Relaxed surfaces of BaCr2P4O14 (P-1)

Miller indices refer to the conventional cell with roughly a = 6.3 Å, b = 6.3 Å, c = 8.0 Å, alpha = 96.6°, beta = 101.5°, gamma = 105.9°. A slab's termination, or an adsorbate's site, needn't be the most stable one. Unless it was free, the lattice is the bulk crystal's, which may come from another functional.

A (001) slab (2 Ba, 4 Cr, 28 O and 8 P atoms), relaxed in r2SCAN+U:
42
Lattice="6.1513 0 0 -1.6599 5.9738 0 0 0 31.2017" pbc="T T F"
O -0.393 2.769 7.882
P 5.471 2.336 9.237
O 4.091 1.429 9.252
O 0.815 5.554 9.823
O 0.361 1.389 9.945
P 3.674 0.366 10.333
O -0.923 3.463 10.289
Cr -1.08 5.441 10.263
O 3.139 5.308 10.522
O 3.344 1.137 11.611
Ba 1.443 3.254 11.697
O -0.607 5.378 12.118
O 5.74 1.251 13.059
P 0.701 0.256 13.35
Cr 3.826 1.109 13.549
O 3.646 3.079 13.466
O 2.325 5.113 13.598
O 1.89 0.997 13.905
P 3.371 4.279 14.357
O 4.71 5.177 14.447
O 4.282 1.201 15.441
O 2.979 3.951 15.762
P 3.89 0.873 16.846
O 0.891 5.949 16.756
O -0.781 4.154 17.298
O 4.936 0.038 17.605
O 3.615 2.073 17.737
Cr 3.436 4.042 17.654
P 0.408 4.896 17.854
O 1.521 3.901 18.144
O 0.057 5.747 19.085
Ba -0.333 1.897 19.506
O 3.918 4.015 19.592
O 2.462 5.817 20.68
O 2.033 1.689 20.914
P 3.588 4.785 20.87
Cr 0.53 5.684 20.94
O 0.749 3.763 21.259
O -1.365 5.571 21.38
P 1.791 2.816 21.966
O 3.17 3.723 21.951
O 1.503 2.382 23.322

A (101) slab (6 Ba, 12 Cr, 84 O and 24 P atoms), relaxed in r2SCAN+U:
126
Lattice="6.2001 0 0 1.5174 21.6948 0 0 0 27.6971" pbc="T T F"
O 5.299 2.564 7.97
O 6.057 13.412 7.97
O 2.852 2.002 8.267
O 5.047 7.372 8.341
O 3.611 12.849 8.267
O 5.805 18.219 8.341
Cr 0.911 2.099 8.446
Cr 1.67 12.946 8.446
O 0.367 0.398 8.955
P 4.116 2.533 8.961
O 1.126 11.245 8.955
P 4.875 13.381 8.961
O 5.024 10.104 9.132
O 5.783 20.951 9.132
O 6.406 5.503 9.398
O 7.164 16.351 9.398
P 5.503 6.854 9.647
P 6.261 17.702 9.647
O 3.881 3.845 9.654
Ba 2.856 8.716 9.666
O 4.64 14.692 9.654
Ba 3.615 19.563 9.666
P 5.278 0.08 9.833
P 6.036 10.927 9.833
O 1.035 3.202 9.907
O 1.794 14.049 9.907
O 4.606 1.52 10.116
O 5.364 12.367 10.116
P 0.703 4.537 10.547
O 4.295 6.442 10.514
O 6.446 7.766 10.455
P 1.462 15.385 10.547
O 5.054 17.29 10.514
O 7.204 18.613 10.455
O 6.613 10.424 11.141
O 7.372 21.271 11.141
O 1.922 5.119 11.233
O 2.681 15.967 11.233
Cr 3.872 4.753 11.398
Cr 4.63 15.601 11.398
O 5.807 4.398 11.603
O 6.565 15.246 11.603
O 4.303 9.117 11.993
O 5.062 19.965 11.993
Cr 6.245 8.795 12.186
Cr 7.004 19.642 12.186
O 3.431 3.134 12.447
O 1.996 8.496 12.363
O 4.19 13.981 12.447
O 2.754 19.344 12.363
O 3.698 5.742 13.127
O 5.858 7.094 13.146
P 3.216 9.057 13.081
O 4.457 16.589 13.127
O 6.617 17.941 13.146
P 3.975 19.905 13.081
O 4.749 1.269 13.51
O 5.508 12.116 13.51
P 3.861 2.569 13.788
Ba 1.13 4.631 13.849
O 2.997 10.349 13.804
P 4.62 13.417 13.788
Ba 1.889 15.479 13.849
O 3.756 21.196 13.804
P 4.6 6.693 13.909
O 6.222 9.761 13.893
P 5.359 17.54 13.909
O 6.981 20.608 13.893
O 3.711 7.994 14.187
O 4.47 18.841 14.187
P 5.244 0.205 14.616
O 2.602 2.169 14.551
O 4.763 3.521 14.57
P 6.003 11.052 14.616
O 3.361 13.016 14.551
O 5.522 14.368 14.57
O 5.029 6.129 15.25
O 0.265 0.766 15.334
O 1.024 11.613 15.334
O 5.788 16.976 15.25
Cr 2.216 0.467 15.511
Cr 2.975 11.315 15.511
O 4.158 0.145 15.704
O 4.916 10.993 15.704
O 2.654 4.864 16.094
O 3.413 15.712 16.094
Cr 4.589 4.509 16.299
Cr 5.348 15.356 16.299
O 0.339 4.143 16.464
O 1.097 14.99 16.464
O 2.606 9.686 16.556
O 3.365 20.533 16.556
O 2.015 1.496 17.242
O 4.165 2.82 17.183
P 1.557 4.725 17.15
O 2.774 12.344 17.242
O 4.924 13.667 17.183
P 2.316 15.573 17.15
O 3.855 7.742 17.581
O 4.614 18.59 17.581
O 1.225 6.061 17.79
O 1.984 16.908 17.79
P 3.183 9.183 17.864
P 3.942 20.03 17.864
Ba 5.605 0.546 18.031
O 4.58 5.417 18.043
Ba 6.363 11.394 18.031
O 5.338 16.265 18.043
P 2.958 2.408 18.05
P 3.717 13.255 18.05
O 2.055 3.759 18.299
O 2.814 14.606 18.299
O 4.195 10.006 18.565
O 4.954 20.853 18.565
P 4.344 6.729 18.736
O 1.893 8.865 18.742
P 5.103 17.576 18.736
O 2.652 19.712 18.742
Cr 1.349 7.164 19.251
Cr 2.108 18.011 19.251
O 3.414 1.891 19.356
O 5.608 7.26 19.43
O 4.173 12.738 19.356
O 6.367 18.108 19.43
O 3.162 6.698 19.727
O 3.921 17.546 19.727

A (01-1) slab (6 Ba, 12 Cr, 84 O and 24 P atoms), relaxed in r2SCAN+U:
126
Lattice="6.1513 0 0 0.3175 17.6636 0 0 0 31.4581" pbc="T T F"
O 3.495 3.183 7.94
O 0.578 12.015 7.94
O 1.087 3.876 8.441
O 4.322 12.708 8.441
Cr 5.309 3.607 8.506
Cr 2.392 12.439 8.506
O 1.707 1.477 8.707
P 2.217 2.877 8.744
O 4.942 10.309 8.707
P 5.452 11.708 8.743
O 4.898 5.275 9.113
O 1.982 14.107 9.113
O 5.59 7.612 9.661
O 2.673 16.443 9.66
O 5.121 2.518 10.003
O 2.204 11.35 10.003
P 5.296 6.269 10.217
P 2.379 15.101 10.217
O 2.677 3.181 10.304
O 5.912 12.013 10.304
Ba 0.458 0.252 10.656
Ba 3.692 9.084 10.656
O 0.426 5.601 10.932
O 3.66 14.433 10.932
P 3.979 2.681 11.072
P 1.062 11.513 11.072
O 4.188 6.368 11.289
O 1.271 15.2 11.288
O 3.767 1.277 11.601
O 0.85 10.109 11.601
O 4.381 3.707 12.08
O 1.464 12.539 12.08
O 1.258 7.511 12.333
O 4.492 16.342 12.333
P 0.907 6.034 12.398
P 4.142 14.865 12.398
O 2.079 5.145 12.762
O 5.314 13.977 12.762
Cr 4.013 5.391 12.997
O 5.023 8.791 13.024
Cr 1.096 14.223 12.997
O 2.106 17.623 13.024
Cr 3.705 0.316 13.356
O 5.93 5.719 13.38
Cr 0.788 9.148 13.356
O 3.013 14.55 13.38
O 5.643 0.565 13.613
O 2.726 9.396 13.613
P 3.884 8.499 14
P 0.967 17.331 14
O 3.534 7.02 14.08
O 0.617 15.852 14.079
O 3.239 1.993 14.24
O 0.323 10.825 14.24
O 3.848 4.414 14.721
O 0.931 13.246 14.721
O 0.624 8.225 15.098
O 3.858 17.056 15.098
P 3.597 3.019 15.268
P 0.68 11.851 15.268
O 1.125 0.089 15.467
O 4.36 8.921 15.467
Ba 1.574 5.711 15.729
Ba 4.809 14.542 15.729
O 4.941 2.5 15.991
O 2.024 11.332 15.991
P 5.704 8.402 16.19
P 2.787 17.234 16.19
O 2.525 3.196 16.36
O 5.759 12.028 16.36
O 5.452 7.007 16.737
O 2.536 15.839 16.737
O 2.826 0.596 17.218
O 6.061 9.428 17.218
O 5.767 4.401 17.378
O 2.85 13.232 17.379
P 5.417 2.922 17.458
P 2.5 11.754 17.458
O 0.423 2.025 17.845
O 3.657 10.857 17.845
Cr 2.361 2.273 18.102
O 3.371 5.703 18.078
Cr 5.595 11.105 18.102
O 0.454 14.534 18.078
O 4.277 2.63 18.434
O 1.36 11.462 18.434
Cr 5.287 6.03 18.461
Cr 2.37 14.862 18.461
O 1.07 6.276 18.696
O 4.304 15.108 18.696
O 1.891 3.911 19.126
P 2.242 5.387 19.06
O 5.126 12.742 19.126
P 5.476 14.219 19.06
O 4.92 7.714 19.378
O 2.003 16.546 19.378
O 2.299 1.312 19.857
O 5.533 10.144 19.857
O 5.112 5.053 20.17
O 2.195 13.885 20.17
P 5.321 8.74 20.386
P 2.404 17.572 20.386
O 2.723 5.82 20.526
O 5.958 14.652 20.526
Ba 5.608 2.337 20.802
Ba 2.691 11.169 20.802
P 4.004 5.152 21.241
O 0.472 8.24 21.154
P 1.087 13.984 21.241
O 3.706 17.072 21.154
O 0.945 0.071 21.455
O 4.18 8.903 21.455
O 3.711 3.809 21.798
O 0.794 12.641 21.798
O 4.402 6.146 22.345
O 1.485 14.978 22.345
P 0.932 8.544 22.715
P 4.166 17.377 22.715
O 4.358 1.112 22.751
O 1.441 9.944 22.751
O 2.062 7.545 23.017
Cr 3.991 7.814 22.952
O 5.296 16.377 23.017
Cr 1.074 16.646 22.952
O 5.806 8.238 23.518
O 2.889 17.07 23.518

A (010) slab (4 Ba, 8 Cr, 56 O and 16 P atoms), relaxed in r2SCAN+U:
84
Lattice="6.1513 0 0 -3.0024 15.3042 0 0 0 27.5576" pbc="T T F"
O -2.331 14.54 7.802
O 2.1 7.21 7.977
Ba 0.056 8.746 8.195
O 1.723 4.966 9.113
O 3.247 12.553 9.226
P -2.593 14.091 9.166
P 1.967 6.436 9.268
O 0.224 2.737 9.626
O 4.003 3.539 9.729
O 1.735 10.312 9.72
Cr 2.104 3.152 9.81
O -0.571 11.12 9.755
Cr 3.637 10.9 9.93
O 2.508 1.287 10.001
O 4.112 8.905 9.983
O 2.51 14.86 9.98
O 0.847 7.186 10.065
O -1.231 14.178 10.119
O 3.302 6.566 10.168
P 5.196 3.048 10.512
P 0.597 10.74 10.664
P 2.205 0.135 10.951
P 3.748 7.83 11.033
O -0.521 4.344 11.428
O 1.052 12.006 11.486
O 4.864 1.984 11.551
O 1.91 3.652 11.641
O 0.22 9.65 11.649
Cr 5.34 0.052 11.823
O 3.454 11.212 11.772
O 0.39 15.054 11.825
O 1.094 0.534 11.943
O -1.238 7.409 11.895
O 2.609 8.262 11.942
Cr 0.703 7.711 11.982
P 0.775 4.453 12.33
P 2.363 12.11 12.437
O 1.143 5.899 12.466
O 2.755 13.538 12.458
Ba 2.848 2.053 13.602
O 0.558 3.733 13.657
O 2.08 11.412 13.743
O 5.156 0.485 13.815
O 0.527 8.164 13.901
Ba -1.763 9.844 13.956
O -0.058 5.997 15.092
O 1.479 13.662 15.1
P 1.871 15.091 15.121
P 0.31 7.444 15.228
O 4.627 3.634 15.616
Cr 0.382 4.186 15.576
O -0.009 11.362 15.616
O 2.323 4.488 15.663
Cr 1.896 11.844 15.735
O -2.307 12.147 15.733
O 3.782 0.685 15.786
O 0.865 2.247 15.909
O -0.825 8.244 15.917
O 2.372 9.913 16.007
O 1.606 7.553 16.13
O -2.969 15.195 16.072
P 3.489 4.067 16.525
P -1.119 11.761 16.607
P 0.488 1.157 16.894
P 2.041 8.849 17.046
O 3.934 5.331 17.39
O -0.686 13.023 17.439
O 0.238 4.711 17.492
Cr 3.599 0.997 17.628
O 3.124 2.991 17.575
O -1.423 10.61 17.557
O 1.724 12.341 17.578
Cr -1.019 8.745 17.748
O 1.656 0.777 17.803
O 5.502 1.585 17.838
O 3.234 8.358 17.829
O 0.861 9.16 17.931
P -0.882 5.461 18.289
O 0.988 14.648 18.332
O -0.639 6.931 18.445
P 0.676 13.11 18.392
Ba 1.029 3.152 19.362
O 5.136 4.687 19.581
O 0.414 12.661 19.756

A (010) slab (8 Ba, 16 Cr, 112 O and 32 P atoms), relaxed in r2SCAN+U with the first 68 atoms held:
168
Lattice="12.3026 0 0 -3.0024 15.3042 0 0 0 27.5576" pbc="T T F"
O 3.531 2.5 11.634
O 9.683 2.5 11.634
O -1.046 10.152 11.634
O 5.106 10.152 11.634
O 0.305 0.927 11.66
O 6.456 0.927 11.66
O 1.879 8.579 11.66
O 8.03 8.579 11.66
O 0.435 6.31 11.921
O 6.586 6.31 11.921
O 2.01 13.962 11.921
O 8.161 13.962 11.921
Cr 2.375 6.654 11.966
Cr 8.526 6.654 11.966
O 4.288 7.166 11.999
O 10.44 7.166 11.999
Cr -2.202 14.306 11.966
Cr 3.949 14.306 11.966
O -0.289 14.819 11.999
O 5.863 14.819 11.999
P 2.463 3.366 12.326
P 8.615 3.366 12.326
P -2.113 11.019 12.326
P 4.038 11.019 12.326
O 2.832 4.813 12.41
O 8.983 4.813 12.41
O -1.745 12.465 12.41
O 4.407 12.465 12.41
O 2.209 2.69 13.665
O 8.361 2.69 13.665
O 3.784 10.342 13.665
O 9.935 10.342 13.665
Ba 4.491 1.061 13.779
Ba 10.643 1.061 13.779
Ba -0.085 8.713 13.779
Ba 6.066 8.713 13.779
O 2.197 7.085 13.892
O 8.348 7.085 13.892
O -2.38 14.737 13.892
O 3.771 14.737 13.892
O 1.574 4.961 15.148
O 7.725 4.961 15.148
O 3.148 12.613 15.148
O 9.3 12.613 15.148
P 1.943 6.408 15.232
P 8.094 6.408 15.232
P -2.634 14.06 15.232
P 3.517 14.06 15.232
O 0.118 2.608 15.559
O 6.269 2.608 15.559
Cr 2.031 3.12 15.592
Cr 8.183 3.12 15.592
O 3.971 3.465 15.636
O 10.122 3.465 15.636
O 1.692 10.26 15.559
O 7.843 10.26 15.559
Cr 3.606 10.773 15.592
Cr 9.757 10.773 15.592
O -0.606 11.117 15.636
O 5.545 11.117 15.636
O 2.527 1.195 15.898
O 8.678 1.195 15.898
O 0.875 7.275 15.924
O 7.026 7.275 15.924
O 4.101 8.847 15.898
O 10.253 8.847 15.898
O 2.449 14.927 15.924
O 8.6 14.927 15.924
O 9.673 5.911 7.901
O -1.069 13.596 7.903
O 4.226 5.865 7.998
O 5.824 13.505 7.995
Ba 6.817 6.022 8.138
Ba 8.438 13.808 8.109
O 9.463 3.838 9.243
O 3.309 3.859 9.204
O -1.277 11.51 9.239
O 4.915 11.494 9.196
P 3.659 5.336 9.287
P 9.726 5.349 9.28
P -1.012 13.012 9.275
P 5.258 12.979 9.285
O 1.845 1.555 9.696
O 8.001 1.571 9.699
O 11.791 2.369 9.741
O 3.426 9.224 9.706
O 9.571 9.21 9.691
O 7.223 10.038 9.733
Cr 3.733 2.073 9.82
Cr 9.877 2.065 9.839
O 5.658 2.447 9.752
Cr -0.827 9.718 9.827
Cr 5.288 9.724 9.828
O 1.07 10.085 9.767
O 10.313 0.089 9.993
O 2.637 6.188 10.018
O 5.742 7.744 9.992
O 4.225 13.821 10.012
O 4.196 0.213 10.063
O 11.08 5.517 10.137
O 8.613 6.089 10.09
O -0.389 7.85 10.053
O 0.349 13.186 10.126
O -2.121 13.757 10.091
O 5.009 5.378 10.294
O 6.595 13.022 10.296
P 6.825 1.949 10.582
P 0.682 1.951 10.584
P 2.248 9.607 10.584
P 8.409 9.599 10.581
P -0.733 6.755 11.041
P 0.841 14.411 11.039
P 5.397 6.7 11.082
P 6.972 14.346 11.085
O 1.138 3.254 11.428
O 7.296 3.257 11.432
O 2.718 10.907 11.44
O 8.863 10.908 11.424
O 3.262 6.518 16.126
O 9.42 6.52 16.129
O -1.309 14.17 16.134
O 4.836 14.171 16.118
P 11.29 3.02 16.517
P 5.16 3.074 16.475
P 0.583 10.732 16.473
P 6.714 10.668 16.518
P 2.148 0.176 16.976
P 8.31 0.167 16.973
P 3.732 7.825 16.975
P 9.875 7.824 16.974
O 5.548 4.396 17.264
O 0.96 12.057 17.262
O -0.523 4.257 17.42
O 7.206 11.892 17.431
O 10.946 1.924 17.505
O 7.921 3.587 17.54
O 1.945 3.686 17.468
O 6.361 9.562 17.495
O 3.33 11.257 17.546
O 9.676 11.321 17.467
O 4.816 2.031 17.566
O 0.245 9.686 17.564
Cr 5.269 0.05 17.729
Cr 11.385 0.056 17.731
Cr 0.681 7.71 17.719
Cr 6.824 7.701 17.737
O 4.899 7.327 17.806
O -1.234 7.405 17.817
O 0.332 15.041 17.824
O 6.485 14.993 17.791
O 0.986 0.564 17.867
O 7.131 0.551 17.852
O 2.556 8.203 17.859
O 8.712 8.22 17.862
P 0.831 4.425 18.277
P 6.898 4.438 18.271
O 1.094 5.936 18.315
P 2.297 12.099 18.273
P 8.567 12.067 18.283
O 8.832 13.569 18.318
O 7.248 5.915 18.354
O 2.64 13.585 18.362
Ba 3.741 3.753 19.42
Ba -0.883 11.27 19.448
O 6.331 3.91 19.56
O 1.731 11.574 19.563
O 0.883 3.863 19.656
O 8.624 11.482 19.654
